Relaxed structures from a DFT study of these cases:
- an O vacancy near the interface of amorphous SiO2 on amorphous InGaZnO4 (model 2)
- an O vacancy with added H and F near the interface of amorphous SiO2 on amorphous InGaZnO4 (model 2)

They can include metastable forms and reference structures, such as a clean host or a free molecule. Learned potentials proposed many of the starting structures, and made any amorphous part.

A periodic cell (FGa20HIn20O149Si35Zn20, charge +2), relaxed in HSE06:
246
Lattice="11 0 0 0 11 0 0 0 26.7144" pbc="T T T"
O 4.708 3.18 0.003
In 10.988 9.031 0.017
O 3.482 9.099 0.03
In 8.346 5.776 0.072
Zn 8.989 1.161 0.196
O 6.941 1.466 0.161
Zn 10.694 3.527 0.62
O 7.186 3.966 0.579
O 6.64 6.906 0.708
Zn 5.837 0.128 0.856
O 6.771 9.466 0.89
O 9.729 10.542 0.942
Ga 2.528 10.522 1.068
Zn 2.703 7.593 1.182
O 9.763 7.823 1.277
Zn 2.333 2.565 1.735
O 3.954 6.278 1.744
O 4.216 0.01 1.77
O 9.508 2.395 1.78
O 1.491 9.157 1.809
O 0.981 4.071 2.048
O 1.616 0.843 2.144
O 9.048 5.35 2.067
In 8.501 9.216 2.183
Zn 10.729 6.552 2.307
Zn 10.56 0.728 2.387
In 7.897 3.458 2.57
In 5.732 6.665 2.589
O 3.468 3.321 3.044
O 1.483 6.821 2.988
In 2.837 5.256 3.196
O 6.614 2.041 3.38
O 7.463 7.66 3.418
Ga 4.563 10.266 3.442
O 8.962 10.781 3.489
Ga 1.688 8.577 3.619
O 6.761 5.095 3.661
O 3.578 8.744 3.742
In 0.071 3.573 3.825
Ga 8.497 6.013 3.791
O 6.35 10.208 3.799
Zn 4.817 2.392 4.029
Zn 1.915 0.782 4.197
Ga 7.431 0.656 4.285
O 0.167 1.607 4.261
O 9.152 4.058 4.374
O 10.062 6.741 4.403
O 3.852 0.614 4.487
O 4.434 6.239 4.476
O 0.955 9.971 4.625
Zn 10.086 0.073 5.128
O 1.546 4.62 5.112
Zn 6.896 8.694 5.09
Ga 5.754 5.145 5.331
Ga 3.749 7.686 5.506
O 8.577 1.312 5.607
O 4.6 3.639 5.63
O 1.847 7.758 5.583
In 0.299 6.328 6.02
O 5.029 8.996 6.012
Ga 2.793 3.589 6.127
O 6.682 6.766 6.122
O 8.322 9.573 6.085
O 2.395 1.779 6.331
In 8.954 3.224 6.341
O 6.098 1.001 6.37
In 4.279 0.055 6.496
O 7.043 4.261 6.455
Ga 1.133 9.466 6.457
O 10.991 10.938 6.916
O 9.57 5.342 7.031
Zn 7.797 0.395 7.231
O 4.017 6.663 7.174
Ga 0.846 1.495 7.348
Zn 6.098 2.732 7.291
O 10.826 3.006 7.269
Ga 7.792 5.856 7.282
O 2.708 9.854 7.317
O 10.922 8.304 7.439
Zn 5.62 7.76 7.502
Ga 9.135 8.882 7.523
O 2.854 4.033 7.915
O 8.041 2.295 8.152
O 1.098 6.067 8.15
Zn 10.848 4.54 8.436
Ga 2.968 5.834 8.394
O 8.332 7.451 8.37
O 4.372 0.582 8.619
O 8.467 10.185 8.737
Zn 3.283 2.339 8.836
O 7.125 5.431 9.025
O 1.519 1.511 9.063
O 5.378 3.065 9.097
O 5.518 8.769 9.069
Ga 0.678 7.748 9.18
In 3.605 9.622 9.172
O 2.616 7.64 9.651
Ga 8.593 2.715 9.834
Ga 8.706 6.219 9.827
Ga 5.75 4.664 9.905
Zn 9.966 10.658 9.921
O 9.495 4.417 10.017
O 0.529 9.489 9.995
O 3.977 5.393 10.091
In 7.217 9.069 10.166
In 5.369 1.24 10.323
O 9.949 1.572 10.346
O 10.455 6.881 10.27
Ga 0.695 2.134 10.561
O 1.257 3.886 10.928
O 3.604 2.338 10.971
O 7.282 2.119 11.084
O 3.514 10.495 11.068
O 7.934 7.265 11.174
Ga 3.477 7.099 11.285
Ga 3.111 4.148 11.353
O 6.191 10.574 11.361
Zn 10.997 5.256 11.461
O 8.868 9.829 11.452
O 6.311 4.813 11.683
In 1.546 10.081 11.699
O 5.161 7.752 11.82
O 1.135 1.132 12.005
In 7.813 0.488 12.386
O 2.72 5.742 12.362
In 9.642 8.094 12.363
O 2.68 8.365 12.464
Zn 6.064 3.246 12.667
In 6.633 6.58 12.716
In 4.524 9.583 12.666
O 10.767 6.457 12.907
O 4.083 3.598 13.013
In 2.757 1.786 13.087
O 0.329 9.262 13.314
Zn 1.405 7.205 13.463
O 6.319 1.665 13.597
O 8.15 7.528 13.845
O 2.404 10.799 13.834
O 10.49 3.165 14.034
O 8.686 0.126 14.113
F 8.436 4.648 14.138
In 3.505 5.128 14.276
O 5.406 10.366 14.29
H 0.397 3.096 14.388
O 5.364 6.28 14.431
Si 1.132 10.061 14.534
O 2.138 3.102 14.696
Si 5.618 0.851 14.829
O 4.141 1.57 15.098
Si 9.408 3.755 15.061
O 2.252 6.521 15.176
O 0.073 0.014 15.265
Si 8.259 7.849 15.449
Si 9.489 10.646 15.384
O 1.637 8.981 15.617
O 9.31 9.044 15.606
O 8.362 2.716 15.682
Si 5.421 7.224 15.792
O 4.149 8.208 15.771
Si 3.16 2.633 15.859
O 6.725 8.137 15.891
Si 2.615 7.819 16.118
O 6.434 1.032 16.206
O 4.056 4.007 16.164
O 10.145 4.575 16.238
O 8.723 6.651 16.392
O 8.94 0.351 16.724
Si 7.887 1.554 16.711
O 5.274 6.173 17.009
O 2.461 2.087 17.151
Si 9.47 5.582 17.328
Si 4.795 4.717 17.482
O 2.482 7.593 17.686
O 6.014 3.816 17.932
O 7.875 2.141 18.205
O 8.414 4.769 18.219
O 0.466 0.856 18.339
O 10.518 6.29 18.307
Si 1.754 1.829 18.576
O 3.693 4.791 18.625
Si 7.426 3.601 18.706
O 1.282 3.222 19.231
Si 2.583 7.934 19.27
O 9.844 9.765 19.333
O 2.872 1.09 19.482
O 3.031 9.454 19.529
Si 10.753 0.097 19.589
Si 10.87 6.598 19.868
O 1.159 7.559 19.903
O 3.671 7.002 19.989
Si 3.815 5.413 20.132
O 7.31 3.638 20.296
O 9.832 1.163 20.396
Si 2.585 10.761 20.373
O 0.134 5.168 20.596
O 9.719 7.463 20.604
O 0.992 10.679 20.558
Si 1.24 3.982 20.667
O 5.272 5.182 20.706
Si 9.289 9.018 20.7
O 2.664 4.69 20.984
O 7.696 9.081 21.017
Si 6.427 4.354 21.446
O 0.999 2.841 21.782
O 3.278 10.912 21.8
Si 9.354 0.627 21.854
O 9.838 10.034 21.892
O 7.739 0.562 21.971
O 5.719 3.196 22.305
O 7.284 5.388 22.297
O 5.606 9.922 22.274
Si 7.198 10.037 22.255
O 10.016 1.567 22.977
Si 4.359 10.669 22.96
Si 0.454 2.284 23.191
O 9.582 4.995 23.427
O 8.719 7.387 23.363
Si 8.205 5.854 23.535
O 4.897 1.046 23.607
Si 5.245 2.609 23.704
O 7.789 9.725 23.737
O 1.362 1.234 24.047
O 3.721 9.787 24.144
O 3.878 3.334 24.235
O 0.468 3.507 24.226
O 0.907 6.018 24.299
Si 8.816 8.641 24.379
Si 10.746 4.905 24.511
O 6.412 2.891 24.799
O 3.23 7.277 24.804
O 10.263 9.121 24.82
O 7.503 5.62 24.937
Si 3.952 8.657 25.266
Si 2.034 6.361 25.399
O 5.552 8.412 25.402
Si 1.162 1.282 25.664
Si 3.411 3.519 25.76
O 8.122 8.159 25.796
O 2.701 4.95 25.963
O 10.198 4.92 26.059
O 10.748 1.856 26.191
O 2.336 2.358 26.3
O 1.471 10.819 26.268
Si 6.317 2.93 26.413
Si 6.684 8.25 26.514
O 1.307 7.167 26.596

A periodic cell (FGa20HIn20O149Si35Zn20, charge +2), relaxed in HSE06:
246
Lattice="11 0 0 0 11 0 0 0 26.7144" pbc="T T T"
In 0.001 9.029 0.023
O 3.492 9.09 0.039
In 8.37 5.79 0.09
Zn 9.009 1.156 0.196
O 6.959 1.469 0.156
Zn 10.706 3.525 0.619
O 7.208 3.969 0.576
O 6.661 6.918 0.719
Zn 5.85 0.145 0.87
O 6.772 9.473 0.901
O 9.742 10.536 0.953
Ga 2.541 10.517 1.07
Zn 2.707 7.582 1.179
O 9.765 7.809 1.27
Zn 2.349 2.563 1.722
O 3.961 6.272 1.747
O 4.227 0.008 1.776
O 9.52 2.392 1.784
O 1.496 9.153 1.808
O 0.993 4.063 2.048
O 1.628 0.843 2.143
O 9.059 5.342 2.081
In 8.505 9.207 2.184
Zn 10.73 6.55 2.322
Zn 10.57 0.722 2.39
In 7.9 3.449 2.568
In 5.738 6.662 2.592
O 3.486 3.317 3.03
O 1.488 6.815 2.985
In 2.842 5.248 3.198
O 6.616 2.028 3.377
O 7.469 7.652 3.428
Ga 4.564 10.259 3.448
O 8.962 10.767 3.495
Ga 1.693 8.57 3.62
O 6.761 5.085 3.661
O 3.579 8.738 3.749
In 0.069 3.562 3.818
Ga 8.498 6.001 3.802
O 6.349 10.197 3.813
Zn 4.819 2.382 4.031
Zn 1.916 0.77 4.195
Ga 7.431 0.645 4.289
O 0.169 1.596 4.261
O 9.152 4.044 4.377
O 10.064 6.732 4.41
O 3.851 0.607 4.493
O 4.431 6.23 4.482
O 0.958 9.96 4.626
Zn 10.085 0.063 5.13
O 1.542 4.606 5.112
Zn 6.894 8.684 5.101
Ga 5.751 5.13 5.331
Ga 3.745 7.675 5.516
O 8.574 1.297 5.614
O 4.592 3.629 5.63
O 1.842 7.744 5.589
In 0.296 6.312 6.029
O 5.026 8.983 6.025
Ga 2.787 3.575 6.133
O 6.676 6.749 6.124
O 8.311 9.565 6.11
O 2.392 1.764 6.348
In 8.953 3.207 6.345
O 6.091 0.99 6.379
In 4.272 0.045 6.504
O 7.041 4.243 6.453
Ga 1.129 9.449 6.461
O 10.983 10.92 6.914
O 9.571 5.318 7.028
Zn 7.787 0.376 7.241
O 4.006 6.657 7.188
Zn 6.097 2.719 7.301
O 10.822 2.987 7.278
Ga 7.792 5.838 7.279
O 2.701 9.84 7.324
Ga 0.837 1.474 7.357
Zn 5.621 7.741 7.511
O 10.919 8.294 7.455
Ga 9.129 8.872 7.545
O 2.836 4.022 7.919
O 8.038 2.279 8.161
O 1.086 6.056 8.171
Zn 10.842 4.521 8.444
Ga 2.957 5.821 8.404
O 8.339 7.421 8.36
O 4.36 0.565 8.626
Zn 3.257 2.322 8.836
O 8.448 10.161 8.768
O 7.113 5.416 9.02
O 1.494 1.477 9.077
O 5.366 3.059 9.096
O 5.512 8.746 9.081
Ga 0.665 7.738 9.198
In 3.604 9.603 9.177
O 2.598 7.642 9.674
Ga 8.572 2.711 9.846
Ga 8.688 6.21 9.827
Ga 5.737 4.657 9.906
O 9.481 4.412 10.023
O 0.479 9.473 10.028
Zn 9.927 10.657 9.961
O 3.963 5.391 10.093
In 7.182 9.068 10.209
In 5.335 1.243 10.335
O 10.436 6.881 10.298
O 9.929 1.571 10.372
Ga 0.684 2.119 10.573
O 3.557 2.329 10.938
O 1.237 3.875 10.932
O 7.25 2.126 11.092
O 3.502 10.466 11.074
O 7.915 7.254 11.17
Ga 3.1 4.131 11.345
Ga 3.471 7.093 11.306
O 6.164 10.587 11.388
Zn 10.968 5.229 11.476
O 8.828 9.826 11.504
O 6.291 4.813 11.683
In 1.538 10.073 11.696
O 5.148 7.765 11.851
O 1.106 1.125 12.037
In 9.655 8.073 12.332
In 7.781 0.496 12.409
O 2.723 5.717 12.374
O 2.655 8.343 12.488
Zn 6.061 3.232 12.66
In 6.624 6.572 12.729
In 4.482 9.588 12.719
O 10.754 6.435 12.926
O 4.084 3.553 12.992
In 2.686 1.816 13.145
O 0.324 9.285 13.324
Zn 1.407 7.152 13.479
O 6.336 1.668 13.638
H 9.951 2.207 13.793
O 8.13 7.603 13.812
O 2.465 10.769 13.823
O 9.07 0.628 13.938
O 10.123 3.167 13.86
F 8.248 4.885 14.129
In 3.485 5.064 14.29
O 5.474 10.363 14.303
O 5.359 6.243 14.439
Si 1.181 10.039 14.528
O 2.204 3.147 14.739
Si 5.629 0.85 14.866
Si 9.212 3.896 14.969
O 4.157 1.544 15.156
O 2.259 6.484 15.196
O 0.198 0.046 15.291
Si 9.582 10.9 15.271
Si 8.247 8.01 15.39
O 9.103 9.361 15.384
O 1.64 8.942 15.61
O 8.134 2.94 15.67
O 4.15 8.197 15.738
Si 5.418 7.204 15.783
Si 3.196 2.636 15.902
O 6.716 8.122 15.89
O 10.052 4.706 16.077
Si 2.628 7.79 16.119
O 6.474 1.02 16.234
O 4.105 3.999 16.2
O 8.937 6.964 16.381
O 9.054 0.635 16.597
Si 7.874 1.708 16.696
O 5.274 6.191 17.029
O 2.491 2.087 17.186
Si 9.485 5.715 17.235
Si 4.787 4.743 17.517
O 2.521 7.593 17.693
O 5.99 3.849 18.016
O 8.336 4.944 18.062
O 7.932 2.276 18.196
O 0.484 0.853 18.348
O 10.576 6.239 18.281
Si 1.764 1.833 18.597
O 3.665 4.829 18.639
Si 7.461 3.74 18.684
O 1.284 3.228 19.241
Si 2.594 7.94 19.277
O 9.84 9.774 19.314
O 2.874 1.1 19.519
O 3.039 9.461 19.531
Si 10.763 0.095 19.59
Si 10.882 6.59 19.844
O 1.157 7.568 19.885
O 3.664 7.015 20.032
Si 3.807 5.423 20.156
O 7.426 3.809 20.28
O 9.842 1.161 20.395
Si 2.587 10.759 20.389
O 0.14 5.176 20.602
O 9.71 7.455 20.55
O 0.993 10.663 20.564
Si 1.241 3.985 20.677
O 5.271 5.181 20.709
Si 9.286 9.011 20.676
O 2.665 4.687 21.008
O 7.696 9.07 21.004
Si 6.47 4.413 21.442
Si 9.356 0.616 21.846
O 0.989 2.839 21.784
O 3.275 10.898 21.82
O 7.741 0.554 21.946
O 9.836 10.021 21.873
Si 7.201 10.031 22.24
O 5.814 3.208 22.284
O 7.263 5.471 22.326
O 5.609 9.911 22.267
O 10.016 1.548 22.978
Si 4.378 10.678 22.961
Si 0.448 2.276 23.192
O 9.571 4.999 23.434
O 8.766 7.41 23.38
O 4.939 1.065 23.565
Si 8.216 5.891 23.554
Si 5.301 2.625 23.676
O 7.795 9.735 23.725
O 1.369 1.236 24.042
O 3.929 3.346 24.207
O 0.454 3.502 24.224
O 3.755 9.823 24.173
O 0.909 6.014 24.289
Si 8.832 8.673 24.386
Si 10.745 4.906 24.51
O 6.455 2.898 24.788
O 3.227 7.301 24.783
O 10.274 9.168 24.83
O 7.518 5.663 24.96
Si 3.963 8.666 25.271
Si 2.045 6.366 25.38
O 5.559 8.403 25.409
Si 1.184 1.285 25.661
Si 3.442 3.525 25.73
O 8.133 8.199 25.801
O 2.73 4.957 25.928
O 10.209 4.922 26.062
O 10.772 1.854 26.2
O 2.363 2.367 26.276
O 1.497 10.823 26.266
Si 6.345 2.935 26.401
Si 6.695 8.259 26.52
O 1.318 7.162 26.585
O 4.734 3.186 26.694

A periodic cell (FGa20HIn20O149Si35Zn20, charge +1, net moment 1 μB), relaxed in HSE06:
246
Lattice="11 0 0 0 11 0 0 0 26.7144" pbc="T T T"
In 10.977 9.04 0.036
O 3.47 9.102 0.028
In 8.338 5.781 0.084
Zn 8.983 1.165 0.201
O 6.932 1.47 0.152
Zn 10.681 3.534 0.627
O 7.175 3.97 0.578
O 6.627 6.912 0.706
Zn 5.84 0.142 0.883
O 6.769 9.476 0.888
O 9.722 10.551 0.953
Ga 2.517 10.531 1.075
Zn 2.687 7.595 1.189
O 9.742 7.834 1.284
Zn 2.315 2.567 1.749
O 3.947 6.279 1.73
O 4.208 0.013 1.766
O 9.487 2.4 1.762
O 1.475 9.164 1.803
O 0.968 4.069 2.047
O 1.61 0.846 2.149
O 9.041 5.349 2.062
In 8.485 9.233 2.208
Zn 10.709 6.568 2.325
Zn 10.54 0.742 2.407
In 7.884 3.449 2.579
In 5.719 6.668 2.593
O 3.479 3.335 3.017
O 1.481 6.832 2.96
In 2.83 5.264 3.193
O 6.6 2.033 3.382
O 7.457 7.655 3.416
Ga 4.555 10.264 3.438
O 8.929 10.801 3.501
Ga 1.68 8.583 3.621
O 6.749 5.091 3.652
O 3.571 8.742 3.722
In 0.067 3.592 3.841
Ga 8.486 6.006 3.794
O 6.344 10.201 3.784
Zn 4.803 2.395 4.022
Zn 1.905 0.803 4.232
O 0.144 1.616 4.234
Ga 7.382 0.663 4.356
O 9.137 4.066 4.365
O 10.06 6.738 4.39
O 3.854 0.612 4.484
O 4.429 6.241 4.463
O 0.944 9.982 4.615
Zn 10.071 0.07 5.124
O 1.546 4.639 5.091
Zn 6.894 8.689 5.091
Ga 5.745 5.143 5.331
Ga 3.742 7.685 5.501
O 8.597 1.329 5.619
O 4.589 3.639 5.617
O 1.841 7.765 5.556
In 0.288 6.343 6.028
O 5.033 8.987 5.995
Ga 2.782 3.6 6.118
O 6.674 6.763 6.111
O 8.327 9.575 6.07
O 6.137 0.987 6.298
O 2.351 1.795 6.265
In 8.954 3.24 6.349
O 7.034 4.258 6.449
Ga 1.128 9.478 6.45
In 4.309 0.035 6.484
O 10.986 10.947 6.907
O 9.56 5.344 7.02
O 4.01 6.659 7.155
Zn 7.829 0.416 7.254
Ga 0.841 1.506 7.339
Zn 6.105 2.716 7.286
O 10.831 3.023 7.257
Ga 7.783 5.86 7.28
O 2.713 9.853 7.29
O 10.92 8.305 7.418
Zn 5.611 7.753 7.506
Ga 9.133 8.888 7.517
O 2.85 4.041 7.9
O 1.091 6.071 8.132
O 8.037 2.303 8.154
Zn 10.846 4.545 8.446
Ga 2.964 5.844 8.395
O 8.331 7.455 8.356
O 4.389 0.59 8.579
O 8.477 10.19 8.732
Zn 3.3 2.357 8.831
O 1.537 1.512 9.039
O 7.115 5.448 9.017
O 5.385 3.062 9.082
O 5.512 8.784 9.057
Ga 0.679 7.752 9.174
In 3.591 9.636 9.163
O 2.615 7.626 9.633
Ga 8.589 2.719 9.845
Ga 8.698 6.229 9.823
Ga 5.752 4.659 9.903
Zn 9.976 10.663 9.925
O 9.484 4.428 10.011
O 0.546 9.496 9.976
O 3.982 5.399 10.082
In 7.214 9.079 10.166
In 5.351 1.23 10.334
O 9.965 1.582 10.311
O 10.451 6.891 10.262
Ga 0.712 2.134 10.542
O 3.582 2.357 10.939
O 1.247 3.899 10.901
O 7.296 2.118 11.105
O 3.519 10.522 11.059
O 7.937 7.276 11.175
Ga 3.102 4.157 11.339
Ga 3.483 7.105 11.273
Zn 10.987 5.26 11.446
O 6.201 10.564 11.38
O 8.89 9.839 11.457
O 6.332 4.809 11.677
In 1.547 10.082 11.699
O 5.164 7.75 11.82
O 1.127 1.13 11.995
In 7.826 0.482 12.407
O 2.721 5.748 12.358
In 9.646 8.092 12.361
O 2.686 8.376 12.45
Zn 6.075 3.22 12.644
In 6.633 6.576 12.71
In 4.547 9.599 12.65
O 10.769 6.451 12.904
O 4.102 3.597 12.997
In 2.777 1.774 13.058
O 0.337 9.249 13.331
Zn 1.414 7.204 13.441
O 6.361 1.67 13.639
O 8.159 7.51 13.858
O 2.392 10.808 13.852
O 10.517 3.117 14.068
O 8.656 0.056 14.154
F 8.466 4.611 14.171
In 3.517 5.125 14.26
O 5.409 10.361 14.308
H 0.432 3.067 14.404
O 5.37 6.284 14.444
Si 1.132 10.058 14.546
O 2.159 3.102 14.689
Si 5.637 0.843 14.846
O 4.165 1.565 15.128
Si 9.438 3.719 15.088
O 2.263 6.525 15.168
O 0.061 10.993 15.288
Si 9.486 10.603 15.416
Si 8.266 7.82 15.459
O 1.648 8.99 15.64
O 8.4 2.681 15.726
O 9.331 8.999 15.655
Si 5.43 7.22 15.804
O 4.16 8.206 15.807
Si 3.176 2.631 15.852
O 6.739 8.127 15.911
Si 2.62 7.815 16.117
O 6.444 1.012 16.235
O 4.069 4.006 16.169
O 10.174 4.551 16.262
O 8.709 6.605 16.399
Si 7.898 1.52 16.739
O 8.94 0.307 16.762
O 5.294 6.168 17.025
O 2.461 2.098 17.147
Si 9.479 5.558 17.336
Si 4.809 4.71 17.48
O 2.471 7.572 17.688
O 6.028 3.809 17.939
O 7.874 2.112 18.235
O 8.443 4.736 18.244
O 0.469 0.857 18.338
O 10.516 6.291 18.313
Si 1.758 1.832 18.566
O 3.709 4.779 18.629
Si 7.435 3.58 18.717
O 1.284 3.221 19.232
Si 2.58 7.927 19.263
O 9.848 9.763 19.337
O 2.874 1.088 19.475
O 3.03 9.449 19.52
Si 10.756 0.097 19.585
Si 10.872 6.597 19.871
O 1.159 7.56 19.91
O 3.669 7 19.988
Si 3.821 5.411 20.129
O 7.308 3.631 20.308
O 9.836 1.162 20.395
Si 2.587 10.758 20.364
O 0.139 5.168 20.599
O 9.722 7.463 20.612
O 0.995 10.677 20.555
Si 1.246 3.981 20.666
O 5.277 5.192 20.712
Si 9.293 9.018 20.704
O 2.67 4.687 20.982
O 7.7 9.082 21.021
Si 6.426 4.356 21.451
O 1.003 2.839 21.78
O 3.283 10.906 21.791
Si 9.357 0.629 21.853
O 9.841 10.037 21.895
O 7.742 0.564 21.966
O 5.708 3.202 22.307
O 7.284 5.389 22.303
O 5.609 9.925 22.275
Si 7.201 10.041 22.256
O 10.015 1.574 22.973
Si 4.357 10.669 22.958
Si 0.454 2.288 23.192
O 9.583 5.002 23.423
O 8.715 7.393 23.365
Si 8.206 5.858 23.539
O 4.892 1.05 23.6
Si 5.236 2.614 23.706
O 7.793 9.732 23.738
O 1.359 1.238 24.045
O 3.718 9.788 24.139
O 3.867 3.335 24.233
O 0.468 3.517 24.218
O 0.905 6.024 24.293
Si 8.813 8.645 24.386
Si 10.745 4.912 24.511
O 6.405 2.898 24.796
O 3.228 7.283 24.798
O 10.26 9.123 24.829
O 7.506 5.623 24.941
Si 3.946 8.662 25.27
Si 2.03 6.37 25.397
O 5.547 8.421 25.402
Si 1.154 1.288 25.666
Si 3.401 3.523 25.76
O 8.112 8.163 25.794
O 2.696 4.957 25.955
O 10.193 4.926 26.054
O 10.739 1.864 26.179
O 2.326 2.365 26.295
O 1.466 10.826 26.266
Si 6.311 2.934 26.412
Si 6.677 8.258 26.519
O 1.299 7.175 26.588
O 4.701 3.184 26.71
